Relaxed structures: Fm-3m Cu(111) on P-6m2 ZrTe(11-20)

9 cells of Cu(111) on 2 of ZrTe(11-20), with [1-10] along [1-101]; the film is strained by +2.3% and +0.0% in the plane and −0.6% along its normal. The learned potential PET-MAD placed the film on the substrate, for up to three pairs of terminations. DFT then relaxed up to 6 Å on each side of the interface, with the rest of the substrate held and the rest of the film rigid, and the same atoms of each slab alone.

The interface (Cu54Te14Zr14), relaxed in r2SCAN+rVV10:
82
Lattice="3.8735 6.5565 0 -3.8735 6.5565 0 0 0 38.4" pbc="T T F"
Te -1.938 4.064 7.151
Te 1.936 4.064 7.151
Zr -0.004 6.012 8.048
Zr -0.004 12.568 8.048
Zr 0.001 3.297 9.37
Te -1.938 7.626 9.406
Te 1.936 7.626 9.406
Zr 0.001 9.854 9.37
Te -1.937 4.335 11.295
Te 1.936 4.335 11.295
Zr 0 6.511 11.312
Zr 0 13.068 11.312
Zr 0 3.278 13.2
Te -1.937 7.649 13.2
Te 1.937 7.649 13.2
Zr 0 9.835 13.2
Zr 0 0.001 15.091
Te -1.935 4.378 15.078
Te 1.935 4.379 15.077
Zr 0 6.557 15.087
Zr 0.001 3.262 16.936
Zr -0.001 9.832 16.931
Te -1.933 7.624 17.022
Te 1.932 7.625 17.022
Zr -0.001 13.031 18.84
Te -1.945 4.238 18.89
Te 1.944 4.244 18.893
Zr 0 6.467 18.864
Cu -1.254 2.993 21.121
Cu 1.323 2.992 21.127
Cu -1.26 7.409 21.131
Cu 1.329 7.406 21.119
Cu 0.036 9.559 21.065
Cu -2.555 5.279 21.197
Cu 2.624 5.273 21.201
Cu 0.035 0.881 21.253
Cu 0.034 5.228 21.292
Cu 0.034 3.704 23.194
Cu -1.266 5.923 23.246
Cu 1.336 5.924 23.246
Cu -2.534 8.118 23.228
Cu 0.036 8.113 23.171
Cu 2.602 8.118 23.224
Cu -1.247 10.281 23.176
Cu 1.318 10.284 23.175
Cu 0.035 12.468 23.234
Cu -1.254 4.424 25.238
Cu 1.324 4.423 25.238
Cu 0.035 6.627 25.246
Cu -1.247 8.808 25.239
Cu 1.318 8.808 25.238
Cu 0.035 10.984 25.248
Cu 0.034 2.248 25.258
Cu -2.552 6.624 25.252
Cu 2.622 6.624 25.252
Cu 0.035 0.758 27.286
Cu -1.256 2.943 27.286
Cu 1.326 2.943 27.286
Cu -2.547 5.129 27.286
Cu 0.035 5.129 27.286
Cu 2.617 5.129 27.286
Cu -1.256 7.314 27.286
Cu 1.326 7.314 27.286
Cu 0.035 9.5 27.286
Cu 0.032 3.651 29.304
Cu -1.259 5.836 29.304
Cu 1.323 5.836 29.304
Cu -2.551 8.022 29.304
Cu 0.032 8.022 29.304
Cu 2.614 8.022 29.304
Cu -1.259 10.207 29.304
Cu 1.323 10.207 29.304
Cu 0.032 12.393 29.304
Cu 0.033 2.179 31.314
Cu -1.258 4.364 31.314
Cu 1.324 4.364 31.314
Cu -2.55 6.55 31.314
Cu 0.033 6.55 31.314
Cu 2.615 6.55 31.314
Cu -1.258 8.735 31.314
Cu 1.324 8.735 31.314
Cu 0.033 10.921 31.314

The strained slab of Fm-3m Cu(111) alone (Cu54), relaxed in r2SCAN+rVV10:
54
Lattice="3.8735 6.5565 0 -3.8735 6.5565 0 0 0 24" pbc="T T F"
Cu 0.036 0.851 6.943
Cu -1.255 3.036 6.942
Cu 1.328 3.035 6.942
Cu -2.546 5.222 6.943
Cu 0.036 5.221 6.943
Cu 2.619 5.222 6.943
Cu -1.254 7.406 6.942
Cu 1.328 7.406 6.942
Cu 0.036 9.592 6.942
Cu 0.037 3.734 8.949
Cu -1.255 5.92 8.95
Cu 1.327 5.92 8.95
Cu -2.545 8.105 8.949
Cu 0.036 8.106 8.948
Cu 2.618 8.106 8.949
Cu -1.255 10.292 8.948
Cu 1.328 10.292 8.949
Cu 0.036 12.477 8.95
Cu 0.036 2.249 10.977
Cu -1.254 4.434 10.977
Cu 1.328 4.435 10.977
Cu -2.546 6.62 10.978
Cu 0.036 6.621 10.978
Cu 2.618 6.62 10.978
Cu -1.255 8.806 10.977
Cu 1.327 8.806 10.977
Cu 0.036 10.991 10.977
Cu 0.036 0.769 13.009
Cu -1.255 2.954 13.009
Cu 1.327 2.954 13.009
Cu -2.546 5.14 13.009
Cu 0.036 5.14 13.009
Cu 2.619 5.14 13.009
Cu -1.255 7.325 13.009
Cu 1.327 7.325 13.009
Cu 0.036 9.511 13.009
Cu 0.033 3.662 15.027
Cu -1.258 5.847 15.027
Cu 1.324 5.847 15.027
Cu -2.55 8.033 15.027
Cu 0.033 8.033 15.027
Cu 2.615 8.033 15.027
Cu -1.258 10.218 15.027
Cu 1.324 10.218 15.027
Cu 0.033 12.404 15.027
Cu 0.034 2.189 17.037
Cu -1.257 4.375 17.037
Cu 1.325 4.375 17.037
Cu -2.548 6.561 17.037
Cu 0.034 6.561 17.037
Cu 2.616 6.56 17.037
Cu -1.257 8.746 17.037
Cu 1.325 8.746 17.037
Cu 0.034 10.931 17.037
